Relaxed point defects in Ba3Al3TaSi2O14 (P321)

Each is one defect in a periodic cell, named by the atoms that it adds and removes. Nearby atoms may have rearranged, and its site needn't be the most stable one. Unless it was free, the lattice is the bulk crystal's, which may come from another functional.

One interstitial H atom (Al9Ba9HO42Si6Ta3, charge +1), loosely relaxed in r2SCAN:
70
Lattice="8.4827 0 -5.1172 -4.2414 7.3462 -5.1172 4.2414 7.3462 5.1172" pbc="T T T"
Ta 4.254 7.371 -10.212
Al 5.492 9.318 -7.755
Al 5.336 5.433 -7.665
Al 1.977 7.278 -7.668
H 3.55 8.75 -7.244
O 4.224 8.935 -6.52
O 5.579 6.508 -6.293
O 2.826 6.601 -6.282
Ba 6.651 3.151 -5.126
Ba 2.381 4.112 -5.104
Ba -0.604 7.33 -5.099
Ba 7.9 7.357 -5.094
Ba 6.679 11.584 -5.092
Ta 4.23 7.206 -5.043
Ba 2.393 10.5 -5.032
O 4.25 2.424 -4.086
O 5.53 8.281 -4.056
O -0.029 9.798 -4.056
O 8.495 9.825 -4.103
O -2.828 8.223 -3.964
O 4.331 5.699 -3.891
O 2.826 8.05 -3.926
O 8.542 13.131 -3.91
O 7.16 0.809 -3.746
O 4.725 10.808 -3.257
O 5.212 13.384 -3.274
O 0.533 3.48 -3.204
O 9.108 3.51 -3.243
O -1.519 5.137 -3.21
O 6.993 5.115 -3.222
O 0.949 6.085 -3.206
O 9.435 6.117 -3.168
O 2.724 12.522 -3.223
Si -0.014 4.904 -2.587
Si 8.502 4.897 -2.594
Al 5.314 9.264 -2.597
Si 4.223 12.236 -2.626
Al 1.1 1.917 -2.542
Si 4.24 2.41 -2.49
Al 5.386 5.368 -2.501
Al 2.017 7.349 -2.534
Al 10.503 7.389 -2.52
Si 0.021 9.812 -2.463
Si 8.468 9.82 -2.509
Al 1.098 12.795 -2.547
O 5.183 1.213 -1.866
O 2.735 2.189 -1.875
O 4.803 3.823 -1.857
O 1 8.644 -1.857
O 9.448 8.67 -1.869
O 6.951 9.531 -1.935
O 0.543 11.244 -1.86
O 8.96 11.251 -1.861
O -1.469 9.536 -1.807
O 0.057 1.614 -1.166
O 5.588 6.475 -1.175
O 2.827 6.609 -1.175
O 4.311 8.927 -1.205
O 1.316 13.859 -1.173
O 11.249 6.694 -1.083
O 8.466 4.84 -1
O -0.018 4.913 -0.992
O 4.257 12.246 -1.033
Ba 2.438 4.221 -0.038
Ba 7.865 7.335 -0.034
Ta 4.234 7.353 0.015
Ba 2.436 10.495 0.019
O 4.304 5.757 1.197
O 2.83 8.087 1.208
O 5.586 8.224 1.181

One interstitial H atom (Al9Ba9HO42Si6Ta3, charge -1), loosely relaxed in r2SCAN:
70
Lattice="8.4827 0 -5.1172 -4.2414 7.3462 -5.1172 4.2414 7.3462 5.1172" pbc="T T T"
Al 5.361 5.472 -7.681
Al 5.235 9.215 -7.726
Al 2.252 7.562 -7.564
O 6.888 9.542 -7.036
O 3.781 8.653 -6.858
O 5.567 6.579 -6.333
O 2.702 6.573 -6.138
Ba 2.394 4.172 -5.158
Ba -0.566 7.365 -5.208
Ba 2.409 10.57 -5.208
Ba 6.67 3.187 -5.101
Ta 4.197 7.374 -5.101
Ba 7.79 7.364 -5.079
H 5.149 8.968 -5.107
Ba 6.684 11.597 -5.091
O 6.953 0.701 -4.113
O 4.251 2.506 -4.122
O -0.007 9.807 -4.092
O 8.476 9.788 -4.11
O 4.222 5.692 -4.049
O -2.899 8.222 -4.011
O 2.873 8.215 -3.869
O 8.536 13.149 -3.904
O 5.56 7.614 -3.379
O 9.457 6.091 -3.272
O 0.532 3.515 -3.223
O 9.007 3.486 -3.249
O -1.493 5.198 -3.236
O 6.993 5.194 -3.241
O 0.985 6.124 -3.243
O 4.869 10.792 -3.16
O 2.78 12.449 -3.209
O 5.263 13.469 -3.097
Al 5.362 5.755 -2.65
Al 1.136 1.973 -2.554
Si 8.49 4.922 -2.636
Si 0.011 4.955 -2.622
Al 10.536 7.34 -2.59
Si 4.303 12.242 -2.572
Si 4.271 2.596 -2.524
Al 2.037 7.394 -2.55
Al 5.366 9.163 -2.515
Si -0.061 9.783 -2.495
Si 8.512 9.794 -2.511
Al 1.132 12.737 -2.536
O 4.778 4.046 -1.96
O 5.237 1.413 -1.899
O 2.762 2.312 -1.898
O 0.903 8.601 -1.868
O 9.49 8.624 -1.9
O 7.019 9.523 -1.901
O 0.504 11.196 -1.86
O 9.059 11.233 -1.921
O 11.35 6.556 -1.266
O 0.072 1.613 -1.216
O 2.925 6.66 -1.229
O 1.367 13.815 -1.181
O 4.377 8.978 -1.083
O 8.536 4.904 -1.036
O 0.011 4.966 -1.024
O 5.679 6.423 -1.005
O 4.197 12.209 -0.975
Ba 2.451 4.263 0.002
Ta 4.323 7.346 0.042
Ba 2.43 10.476 0.014
Ba 8.009 7.352 0.099
O 2.857 8.097 1.181
O 5.65 8.217 1.235
O 4.301 5.754 1.253
Ta 4.223 7.357 5.072

One interstitial H atom (Al9Ba9HO42Si6Ta3, charge -3), loosely relaxed in r2SCAN:
70
Lattice="8.4827 0 -5.1172 -4.2414 7.3462 -5.1172 4.2414 7.3462 5.1172" pbc="T T T"
Ta 4.214 7.355 -10.205
Al 2.169 7.568 -7.578
Al 5.315 5.391 -7.529
Al 5.243 9.076 -7.44
O 3.483 8.754 -6.948
O 2.722 6.603 -6.166
O 5.38 5.86 -5.837
Ba 7.717 7.284 -5.307
Ta 4.258 7.576 -5.256
H 4.891 9.348 -5.274
Ba 2.451 10.588 -5.212
Ba 6.669 3.194 -5.086
Ba 2.459 4.304 -5.145
Ba -0.588 7.372 -5.09
Ba 6.675 11.55 -5.117
O 6.853 0.647 -4.172
O 4.217 2.584 -4.155
O 8.409 9.607 -4.179
O 0.076 9.819 -4.165
O -2.983 8.28 -3.95
O 2.926 8.423 -3.888
O 8.538 13.16 -3.797
O 3.768 6.043 -3.567
O 5.627 7.749 -3.588
O 0.393 3.473 -3.308
O 1.03 6.038 -3.279
O 9.473 6.024 -3.321
O 6.96 5.225 -3.234
O 2.816 12.553 -3.214
O 8.983 3.45 -3.057
O -1.499 5.33 -3.11
O 4.854 10.828 -3.141
O 5.296 13.449 -3.094
Al 5.299 5.784 -2.671
Al 2.342 7.192 -2.728
Al 1.059 1.984 -2.569
Si 0.025 4.925 -2.629
Si 8.46 4.932 -2.606
Al 10.52 7.262 -2.577
Al 5.313 9.173 -2.561
Si 8.458 9.638 -2.578
Si 0.091 9.735 -2.558
Si 4.205 2.622 -2.548
Si 4.306 12.269 -2.55
Al 1.175 12.757 -2.513
O 9.168 11.02 -2.095
O 5.018 1.314 -1.974
O 2.668 2.465 -1.952
O 4.832 4.024 -1.999
O 0.981 8.475 -2.011
O -1.453 9.653 -1.997
O 9.367 8.445 -1.911
O 6.967 9.54 -1.916
O 0.708 11.14 -1.914
O 11.396 6.489 -1.284
O 0.048 1.59 -1.203
O 5.641 6.5 -1.071
O 2.832 6.64 -1.077
O 4.336 8.946 -1.111
O 1.371 13.795 -1.113
O 0.097 4.835 -1.038
O 8.516 5.062 -1.008
O 4.183 12.227 -0.953
Ta 4.27 7.328 0.045
Ba 2.409 10.447 0.065
Ba 2.413 4.179 0.166
Ba 7.959 7.392 0.176
O 4.347 5.739 1.257
O 2.882 8.113 1.272
O 5.627 8.208 1.256

One interstitial H atom (Al9Ba9HO42Si6Ta3, charge -2, atomic moments summing to 0.7 μB), loosely relaxed in r2SCAN:
70
Lattice="8.4827 0 -5.1172 -4.2414 7.3462 -5.1172 4.2414 7.3462 5.1172" pbc="T T T"
Al 5.358 5.429 -7.703
Al 5.248 9.211 -7.711
Al 2.268 7.572 -7.551
O 3.783 8.684 -6.869
O 5.601 6.51 -6.387
O 2.721 6.583 -6.167
Ba 2.444 4.253 -5.163
Ba -0.538 7.373 -5.197
Ba 2.457 10.512 -5.18
Ba 6.65 3.194 -5.09
Ba 7.708 7.351 -5.117
Ta 4.262 7.464 -5.093
H 5.2 9.104 -5.077
Ba 6.668 11.582 -5.086
O 6.963 0.687 -4.113
O 4.245 2.505 -4.115
O 0.004 9.82 -4.096
O 8.463 9.762 -4.121
O 4.221 5.714 -4.013
O -2.9 8.224 -4.011
O 8.559 13.115 -3.953
O 2.812 8.246 -3.82
O -1.495 5.129 -3.266
O 9.466 6.08 -3.293
O 5.591 7.621 -3.346
O 0.555 3.494 -3.244
O 9.014 3.485 -3.248
O 6.995 5.188 -3.237
O 0.959 6.112 -3.218
O 2.776 12.466 -3.216
O 4.865 10.824 -3.131
O 5.242 13.491 -3.101
Al 5.359 5.759 -2.653
Al 1.141 1.959 -2.555
Si 0.004 4.916 -2.631
Si 8.494 4.922 -2.642
Al 10.531 7.328 -2.597
Si 4.292 12.269 -2.56
Si 4.273 2.598 -2.517
Al 2.023 7.385 -2.542
Al 5.343 9.174 -2.532
Si -0.047 9.791 -2.499
Si 8.491 9.762 -2.522
Al 1.132 12.751 -2.543
O 5.237 1.413 -1.9
O 2.764 2.304 -1.89
O 4.787 4.038 -1.945
O 0.877 8.594 -1.852
O 9.458 8.585 -1.903
O 6.999 9.536 -1.902
O -1.584 9.576 -1.939
O 0.527 11.201 -1.864
O 9.061 11.191 -1.943
O 11.356 6.553 -1.271
O 0.07 1.614 -1.217
O 2.886 6.663 -1.187
O 1.381 13.835 -1.197
O 4.374 8.973 -1.079
O -0.001 4.911 -1.032
O 8.544 4.925 -1.042
O 5.662 6.416 -0.996
O 4.182 12.234 -0.964
Ba 2.446 4.249 -0.002
Ta 4.313 7.346 0.039
Ba 2.431 10.46 -0.004
Ba 7.985 7.359 0.103
O 2.87 8.117 1.205
O 5.653 8.191 1.247
O 4.278 5.754 1.261
Ta 4.232 7.352 5.071

One interstitial H atom (Al9Ba9HO42Si6Ta3, atomic moments summing to 0.8 μB), loosely relaxed in r2SCAN:
70
Lattice="8.4827 0 -5.1172 -4.2414 7.3462 -5.1172 4.2414 7.3462 5.1172" pbc="T T T"
Al 5.481 9.312 -7.757
Al 5.345 5.465 -7.672
Al 1.929 7.267 -7.724
H 3.517 8.703 -7.347
O 4.154 8.931 -6.605
O 2.752 6.567 -6.386
O 5.59 6.549 -6.327
Ba 6.654 3.162 -5.113
Ba 2.442 4.251 -5.103
Ta 4.196 7.237 -5.085
Ba -0.591 7.337 -5.109
Ba 7.847 7.36 -5.065
Ba 2.399 10.484 -5.058
Ba 6.693 11.573 -5.058
O 4.24 2.447 -4.102
O 8.512 9.821 -4.079
O -2.84 8.233 -3.981
O -0.035 9.808 -4.042
O 2.783 8.083 -3.948
O 5.63 8.128 -3.858
O 8.559 13.136 -3.933
O 7.11 0.785 -3.826
O 4.326 5.697 -3.812
O 9.143 3.523 -3.252
O 5.156 13.367 -3.329
O 0.521 3.488 -3.226
O 7.013 5.093 -3.18
O -1.51 5.165 -3.234
O 0.959 6.09 -3.201
O 9.437 6.13 -3.17
O 4.736 10.775 -3.242
O 2.696 12.464 -3.23
Al 1.094 1.935 -2.557
Si -0.014 4.911 -2.599
Si 8.53 4.897 -2.584
Al 5.36 9.235 -2.554
Si 4.207 12.207 -2.64
Si 4.225 2.435 -2.507
Al 5.393 5.4 -2.483
Al 2.037 7.356 -2.542
Al 10.516 7.39 -2.521
Si 8.49 9.831 -2.483
Al 1.082 12.779 -2.539
Si 0.014 9.804 -2.447
O 5.136 1.203 -1.915
O 2.719 2.234 -1.884
O 0.99 8.633 -1.85
O 6.983 9.593 -1.878
O 9.025 11.261 -1.873
O 4.823 3.818 -1.849
O 9.459 8.665 -1.848
O -1.483 9.532 -1.798
O 0.529 11.234 -1.83
O 0.052 1.621 -1.18
O 2.83 6.631 -1.158
O 4.34 8.92 -1.162
O 1.334 13.858 -1.183
O 5.604 6.416 -1.075
O 11.274 6.659 -1.115
O 8.517 4.833 -0.99
O -0.024 4.908 -1.003
O 4.232 12.252 -1.047
Ta 0.014 0.027 -0.004
Ba 2.444 4.231 -0.048
Ta 4.244 7.35 0.038
Ba 7.847 7.361 -0.029
Ba 2.46 10.482 0.02
O 4.248 5.754 1.243
O 2.845 8.115 1.229
O 5.6 8.193 1.215
